Relaxed structures: CaSnO3/PbHf0.5Ti0.5O3 on La0.5Y0.5ScO3(001)

Each layer is strained to the substrate's lattice, and an alloy is one ordered cell. In a superlattice, the layers' middles were held while the interfaces relaxed.

Bulk CaSnO3, strained in its (001) plane, started from a⁻a⁻c⁺ tilts (CaSnO3), relaxed in r2SCAN:
{"group": "Pnma", "cell": {"a": 5.653, "b": 7.845, "c": 5.653}, "sites": [["Ca", "4c", 0.048, 0.75, 0.4889], ["O", "4c", 0.0384, 0.25, 0.1036], ["O", "8d", 0.2027, 0.0535, 0.7011], ["Sn", "4a", 0, 0, 0]]}

Bulk CaSnO3, strained in its (001) plane, started from a⁻a⁻c⁻ tilts (CaSnO3), relaxed in r2SCAN:
{"group": "C2/c", "cell": {"a": 9.703, "b": 5.653, "c": 5.653, "beta": 125.63}, "sites": [["Ca", "4e", 0, 0.2714, 0.25], ["O", "4e", 0, 0.1403, 0.75], ["O", "8f", 0.1887, 0.4999, 0.6885], ["Sn", "4c", 0.25, 0.25, 0]]}

A superlattice of the two layers (11 Ca, 6 Hf, 72 O, 13 Pb, 11 Sn and 7 Ti atoms), relaxed in r2SCAN:
120
Lattice="5.653 0 0 0 5.653 0 -0.0057 -0.1766 47.9353" pbc="T T T"
Sn 0.005 5.639 0.009
Ti 2.803 2.793 0.051
O 4.033 1.325 0.322
O 4.384 4.08 0.352
Ca 5.615 2.61 1.894
O 2.332 3.003 1.919
Ca 2.866 5.395 1.894
O 0.538 0.224 1.967
O 3.941 1.136 3.487
O 4.526 3.969 3.484
Sn 5.637 0.014 3.92
Sn 2.836 2.831 3.912
O 1.135 1.691 4.328
O 1.688 4.511 4.308
Ca 2.756 0.273 5.867
O 3.412 2.613 5.878
Ca 0.067 3.101 5.874
O 5.067 5.438 5.88
O 1.137 1.681 7.425
O 1.69 4.507 7.425
Sn 0 0 7.845
Sn 2.827 2.826 7.845
O 3.963 1.146 8.264
O 4.516 3.972 8.264
O 0.585 0.217 9.806
Ca 5.59 2.555 9.806
O 2.241 3.044 9.806
Ca 2.889 5.381 9.806
O 3.963 1.146 11.347
O 4.516 3.972 11.347
Sn 0 0 11.767
Sn 2.826 2.826 11.767
O 1.137 1.681 12.186
O 1.69 4.507 12.186
Ca 2.764 0.272 13.728
O 3.412 2.609 13.728
Ca 0.063 3.098 13.728
O 5.068 5.436 13.728
O 1.137 1.673 15.257
O 1.69 4.505 15.278
Sn 5.649 0.001 15.687
Sn 2.825 2.817 15.689
O 3.959 1.137 16.112
O 4.514 3.969 16.115
O 0.573 0.221 17.647
O 2.243 3.013 17.645
Ca 2.879 5.358 17.648
Ca 5.586 2.567 17.675
O 3.953 1.145 19.217
O 4.466 3.986 19.211
Sn 5.644 -0.011 19.597
Sn 2.8 2.797 19.62
O 1.644 4.467 19.942
O 1.071 1.716 20.015
O 3.284 2.778 21.641
O 5.282 5.454 21.602
Pb 2.794 0.119 21.654
Ca 0.047 3.045 21.689
O 1.252 1.618 23.318
O 1.539 4.276 23.384
Hf 0.005 0.064 23.618
Ti 2.87 2.878 23.567
O 4.021 1.274 23.825
O 4.336 4.032 23.802
O 2.563 2.75 25.575
Pb 0.058 2.97 25.639
Pb 2.899 0.127 25.683
O 0.201 5.521 25.684
O 4.354 1.403 27.476
Hf 2.826 2.832 27.645
O 4.156 4.338 27.568
Ti 0.03 0.005 27.661
O 1.502 1.175 27.768
O 1.204 4.068 27.82
O 5.46 -0.005 29.64
Pb 2.895 0.059 29.676
O 2.972 2.628 29.736
Pb 0.004 2.845 29.709
O 1.632 4.312 31.551
Hf -0.002 -0.068 31.712
O 1.261 1.575 31.691
Ti 2.824 2.759 31.712
O 4.387 3.942 31.733
O 4.017 1.205 31.873
Pb 0.024 2.781 33.722
O 2.677 2.877 33.689
Pb 2.797 -0.117 33.758
O 0.144 5.439 33.791
O 4.457 1.458 35.607
O 4.087 4.374 35.747
Ti -0.003 -0.095 35.768
O 1.56 1.089 35.788
Hf 2.823 2.731 35.768
O 1.189 4.004 35.929
O 5.503 0.024 37.745
Pb 2.85 -0.073 37.778
O 2.969 2.586 37.847
Pb 5.623 2.682 37.814
O 1.636 4.283 39.678
O 1.257 1.537 39.761
Ti 2.817 2.665 39.838
Hf -0.001 5.494 39.825
O 4.347 3.938 39.883
O 4.042 1.195 40.001
O 2.628 2.829 41.816
Pb 2.776 5.331 41.849
O 0.225 -0.07 41.911
Pb 0.01 2.489 41.878
O 4.268 1.249 43.706
O 4.315 4.151 43.753
Hf 2.839 2.648 43.913
Ti 5.632 5.467 43.892
O 1.282 1.369 44.03
O 1.464 4.269 44.057
O 5.413 -0.018 45.9
Pb 0.013 2.52 45.889
Pb 2.778 5.36 45.917
O 3.06 2.763 45.992
O 1.234 1.526 47.727
O 1.672 4.305 47.729
